Relaxed surfaces of Sn2Sb (R-3m)

Miller indices refer to the conventional cell with roughly a = 4.5 Å, c = 36.1 Å. A slab's termination, or an adsorbate's site, needn't be the most stable one. Unless it was free, the lattice is the bulk crystal's, which may come from another functional.

A (0001) slab (2 Sb and 4 Sn atoms), relaxed in r2SCAN+rVV10:
6
Lattice="4.5092 0 0 -2.2546 3.9051 0 0 0 23.4039" pbc="T T F"
Sb 0 0 7.127
Sn 0 2.603 8.385
Sn 0 2.603 11.208
Sn 2.255 1.302 12.196
Sn 2.255 1.302 15.019
Sb 0 0 16.277
